Relaxed point defects in Ti2MoIr (Fm-3m)

Each is one defect in a periodic cell, named by the atoms that it adds and removes. Nearby atoms may have rearranged, and its site needn't be the most stable one. Unless it was free, the lattice is the bulk crystal's, which may come from another functional.

One interstitial O atom (Ir16Mo16OTi32), relaxed in r2SCAN with the lattice free:
65
Lattice="-6.2175 6.2175 6.2827 -6.2175 -6.2175 6.2827 6.2175 -6.2175 6.2827" pbc="T T T"
Ti -1.553 -1.556 4.703
Ir -3.11 -6.211 6.309
Mo 0.009 -6.211 6.286
Ir 3.128 -6.211 6.309
Ir -6.208 -3.113 6.309
Mo -3.112 -3.115 6.261
Ir 0.009 -3.111 6.262
Mo -6.208 0.006 6.286
Ir -3.108 0.006 6.262
Ir -6.208 3.125 6.309
Mo -6.208 -6.211 6.734
Ti -1.536 -7.765 7.849
Ti 1.554 -7.765 7.849
Ti -1.536 -4.658 7.849
Ti 1.554 -4.658 7.849
Ti -1.569 -1.573 7.791
Ti -7.762 -1.539 7.849
Ti -4.655 -1.539 7.849
Ti -7.762 1.551 7.849
Ti -4.655 1.551 7.849
Ti -4.588 -4.591 7.904
Ir -6.208 -6.212 9.447
Mo -3.078 -6.212 9.433
Ir 0.009 -6.212 9.426
Mo 3.096 -6.212 9.433
Mo -6.208 -3.081 9.433
Ir -3.08 -3.083 9.427
Mo 0.009 -3.084 9.411
Ir -6.208 0.006 9.426
Mo -3.081 0.006 9.411
Mo -6.208 3.093 9.433
Ti -4.647 -7.773 10.986
Ti -1.535 -7.771 10.993
Ti 1.553 -7.771 10.993
Ti -1.535 -4.652 10.993
Ti 1.553 -4.652 10.993
Ti -7.77 -4.65 10.986
Ti -4.647 -4.65 10.986
Ti -10.887 -1.533 11.001
Ti -7.768 -1.538 10.993
Ti -4.649 -1.538 10.993
Ti -1.53 -1.533 11.001
Ti -10.887 1.545 11.001
Ti -7.768 1.55 10.993
Ti -4.649 1.55 10.993
Mo -3.087 -9.333 12.543
Mo -6.208 -6.212 12.487
Ir -3.092 -6.212 12.545
Mo -9.33 -3.09 12.543
Ir -6.208 -3.095 12.545
Mo -3.087 -3.09 12.543
Ti -4.63 -7.79 14.074
Ti -7.787 -4.633 14.074
Ti -4.63 -4.633 14.074
Ti -1.611 -10.809 14.186
Ti -10.806 -1.614 14.187
Ti -1.611 -1.614 14.187
Ir -6.208 -6.212 15.346
Ir -3.12 -9.3 15.709
Mo -3.118 -6.212 15.694
Ir -9.297 -3.123 15.709
Mo -6.208 -3.121 15.694
Ir -3.12 -3.123 15.709
Ti -7.747 -4.673 17.284
O -6.208 -6.212 17.353
